Relaxed structures: Ag(001) on TiAl-ended Ti3AlN(111) (antiperovskite structure)

The metal film is strained to fit the substrate, and the learned potential PET-MAD placed it. DFT then relaxed the substrate's upper half and the film's two nearest planes, with the rest of the film rigid.

The interface (56 Ag, 16 Al, 16 N and 48 Ti atoms), relaxed in r2SCAN+rVV10:
136
Lattice="5.8049 0 0 0 20.1088 0 0 0 27.6136" pbc="T T F"
N 2.899 1.68 5.5
N 5.802 6.707 5.5
N 2.899 11.734 5.5
N 5.802 16.761 5.5
Ti 1.419 0.824 6.322
Ti 4.38 0.824 6.323
Ti 2.9 3.389 6.321
Ti 1.477 5.852 6.323
Ti 4.322 5.851 6.322
Ti 5.803 8.417 6.321
Ti 1.419 10.878 6.322
Ti 4.38 10.879 6.323
Ti 2.9 13.444 6.321
Ti 1.477 15.906 6.323
Ti 4.322 15.906 6.322
Ti 5.803 18.471 6.321
Al 5.803 3.354 6.433
Al 2.901 8.381 6.433
Al 5.803 13.408 6.433
Al 2.901 18.436 6.433
N 5.803 0.002 7.549
N 2.901 5.029 7.549
N 5.803 10.056 7.549
N 2.901 15.083 7.549
Ti 0 1.676 8.767
Al 2.902 1.676 8.767
Ti 1.451 4.189 8.767
Ti 4.354 4.189 8.767
Al 0 6.703 8.767
Ti 2.902 6.703 8.767
Ti 1.451 9.216 8.767
Ti 4.354 9.216 8.767
Ti 0 11.73 8.767
Al 2.902 11.73 8.767
Ti 1.451 14.244 8.767
Ti 4.354 14.244 8.767
Al 0 16.757 8.767
Ti 2.902 16.757 8.767
Ti 1.451 19.271 8.767
Ti 4.354 19.271 8.767
N 5.802 13.395 9.938
N 2.896 18.44 9.933
N 0.007 3.359 9.96
N 2.917 8.367 9.966
Ti 2.922 0 11.115
Ti 1.474 2.493 11.116
Ti 1.455 7.537 11.143
Ti 2.923 10.045 11.147
Ti 1.436 12.56 11.13
Ti 4.321 12.586 11.099
Ti 0.002 15.069 11.093
Al 2.892 15.085 11.129
Ti 1.437 17.607 11.096
Ti 4.34 17.587 11.089
Al 5.804 20.103 11.144
Ti 4.382 2.508 11.154
Ti 0.073 5.015 11.178
Al 2.947 5.027 11.233
Ti 4.372 7.51 11.168
Al 0.02 10.062 11.195
N 2.918 1.653 12.341
N 2.918 11.747 12.339
N 5.793 16.73 12.271
N 0.053 6.693 12.41
Ti 1.431 0.721 13.412
Ti 2.823 13.503 13.404
Ti 1.46 15.919 13.402
Ti 4.319 15.921 13.404
Ti 5.707 18.41 13.377
Ti 4.357 0.72 13.455
Al 5.772 3.239 13.526
Ti 2.806 3.308 13.494
Ti 1.608 5.931 13.548
Ti 0.035 8.449 13.481
Al 2.928 8.437 13.518
Ti 1.498 10.995 13.538
Ti 4.44 11.014 13.467
Al 5.729 13.486 13.472
Al 2.826 18.386 13.462
Ti 4.489 5.788 13.593
Ag 0.195 1.542 15.733
Ag 3.924 12.829 15.743
Ag 1.021 13.042 15.719
Ag 4.072 18.706 15.673
Ag 1.18 18.9 15.67
Ag 3.101 1.475 15.804
Ag 0.552 4.408 15.767
Ag 3.361 7.212 15.784
Ag 0.228 10.143 15.825
Ag 3.149 10.058 15.758
Ag 3.05 15.684 15.783
Ag 0.151 16.042 15.783
Ag 3.439 4.393 15.882
Ag 0.457 7.227 15.874
Ag 4.88 0.07 17.891
Ag 1.87 2.941 17.89
Ag 4.79 2.933 17.9
Ag 1.956 5.811 17.913
Ag 4.862 5.803 17.919
Ag 1.865 8.683 17.898
Ag 4.755 8.673 17.894
Ag 1.986 11.548 17.888
Ag 4.853 14.428 17.873
Ag 1.938 17.299 17.87
Ag 1.973 0.074 17.964
Ag 4.891 11.543 17.965
Ag 1.93 14.419 17.958
Ag 4.816 17.302 17.953
Ag 0.487 1.499 19.944
Ag 3.389 1.499 19.944
Ag 0.487 4.371 19.944
Ag 3.389 4.371 19.944
Ag 0.487 7.244 19.944
Ag 3.389 7.244 19.944
Ag 0.487 10.117 19.944
Ag 3.389 10.117 19.944
Ag 0.487 12.989 19.944
Ag 3.389 12.989 19.944
Ag 0.487 15.862 19.944
Ag 3.389 15.862 19.944
Ag 0.487 18.735 19.944
Ag 3.389 18.735 19.944
Ag 1.938 0.062 21.982
Ag 4.84 0.062 21.982
Ag 1.938 2.935 21.982
Ag 4.84 2.935 21.982
Ag 1.938 5.808 21.982
Ag 4.84 5.808 21.982
Ag 1.938 8.68 21.982
Ag 4.84 8.68 21.982
Ag 1.938 11.553 21.982
Ag 4.84 11.553 21.982
Ag 1.938 14.426 21.982
Ag 4.84 14.426 21.982
Ag 1.938 17.298 21.982
Ag 4.84 17.298 21.982

The substrate's slab alone (16 Al, 16 N and 48 Ti atoms), relaxed in r2SCAN+rVV10:
80
Lattice="5.8049 0 0 0 20.1088 0 0 0 27.6136" pbc="T T F"
N 2.899 1.68 5.5
N 5.802 6.707 5.5
N 2.899 11.734 5.5
N 5.802 16.761 5.5
Ti 1.419 0.824 6.322
Ti 4.38 0.824 6.323
Ti 2.9 3.389 6.321
Ti 1.477 5.852 6.323
Ti 4.322 5.851 6.322
Ti 5.803 8.417 6.321
Ti 1.419 10.878 6.322
Ti 4.38 10.879 6.323
Ti 2.9 13.444 6.321
Ti 1.477 15.906 6.323
Ti 4.322 15.906 6.322
Ti 5.803 18.471 6.321
Al 5.803 3.354 6.433
Al 2.901 8.381 6.433
Al 5.803 13.408 6.433
Al 2.901 18.436 6.433
N 5.803 0.002 7.549
N 2.901 5.029 7.549
N 5.803 10.056 7.549
N 2.901 15.083 7.549
Ti 0 1.676 8.767
Al 2.902 1.676 8.767
Ti 1.451 4.189 8.767
Ti 4.354 4.189 8.767
Al 0 6.703 8.767
Ti 2.902 6.703 8.767
Ti 1.451 9.216 8.767
Ti 4.354 9.216 8.767
Ti 0 11.73 8.767
Al 2.902 11.73 8.767
Ti 1.451 14.244 8.767
Ti 4.354 14.244 8.767
Al 0 16.757 8.767
Ti 2.902 16.757 8.767
Ti 1.451 19.271 8.767
Ti 4.354 19.271 8.767
N 0 3.351 9.952
N 2.902 8.379 9.952
N 0 13.406 9.952
N 2.902 18.433 9.952
Ti 1.446 2.518 11.135
Ti 4.357 2.518 11.135
Ti 5.804 5.023 11.134
Ti 1.455 7.545 11.135
Ti 4.348 7.545 11.135
Ti 2.902 10.05 11.134
Ti 1.446 12.572 11.135
Ti 4.357 12.572 11.135
Ti 5.804 15.077 11.134
Ti 1.455 17.6 11.135
Ti 4.348 17.599 11.135
Ti 2.902 20.104 11.134
Al 5.803 0.001 11.184
Al 2.901 5.029 11.184
Al 5.803 10.056 11.184
Al 2.901 15.083 11.184
N 2.901 1.677 12.323
N 5.803 6.704 12.323
N 2.901 11.731 12.323
N 5.803 16.759 12.323
Ti 1.447 0.841 13.438
Ti 4.351 0.841 13.44
Ti 2.899 3.357 13.435
Ti 1.448 5.869 13.44
Ti 4.349 5.869 13.438
Ti 5.801 8.384 13.435
Ti 1.447 10.896 13.438
Ti 4.351 10.896 13.44
Ti 2.899 13.411 13.435
Ti 1.448 15.923 13.44
Ti 4.349 15.923 13.438
Ti 5.801 18.438 13.435
Al 5.802 3.356 13.659
Al 2.9 8.383 13.659
Al 5.802 13.41 13.659
Al 2.9 18.437 13.659

The strained film alone (56 Ag atoms), relaxed in r2SCAN+rVV10:
56
Lattice="5.8049 0 0 0 20.1088 0 0 0 27.6136" pbc="T T F"
Ag 0.38 1.489 15.941
Ag 3.282 1.489 15.941
Ag 0.38 4.361 15.941
Ag 3.282 4.361 15.941
Ag 0.38 7.234 15.941
Ag 3.282 7.234 15.941
Ag 0.38 10.107 15.941
Ag 3.282 10.107 15.941
Ag 0.38 12.979 15.941
Ag 3.282 12.979 15.941
Ag 0.38 15.852 15.941
Ag 3.282 15.852 15.941
Ag 0.38 18.725 15.941
Ag 3.282 18.725 15.941
Ag 1.831 0.053 17.941
Ag 4.734 0.053 17.941
Ag 1.831 2.925 17.941
Ag 4.734 2.925 17.941
Ag 1.831 5.798 17.941
Ag 4.734 5.798 17.941
Ag 1.831 8.671 17.941
Ag 4.734 8.671 17.941
Ag 1.831 11.544 17.941
Ag 4.734 11.544 17.941
Ag 1.831 14.416 17.941
Ag 4.734 14.416 17.941
Ag 1.831 17.289 17.941
Ag 4.734 17.289 17.941
Ag 0.382 1.491 19.983
Ag 3.285 1.491 19.983
Ag 0.382 4.364 19.983
Ag 3.285 4.364 19.983
Ag 0.382 7.237 19.983
Ag 3.285 7.237 19.983
Ag 0.382 10.109 19.983
Ag 3.285 10.109 19.983
Ag 0.382 12.982 19.983
Ag 3.285 12.982 19.983
Ag 0.382 15.855 19.983
Ag 3.285 15.855 19.983
Ag 0.382 18.727 19.983
Ag 3.285 18.727 19.983
Ag 1.833 0.055 22.021
Ag 4.736 0.055 22.021
Ag 1.833 2.928 22.021
Ag 4.736 2.928 22.021
Ag 1.833 5.8 22.021
Ag 4.736 5.8 22.021
Ag 1.833 8.673 22.021
Ag 4.736 8.673 22.021
Ag 1.833 11.546 22.021
Ag 4.736 11.546 22.021
Ag 1.833 14.418 22.021
Ag 4.736 14.418 22.021
Ag 1.833 17.291 22.021
Ag 4.736 17.291 22.021
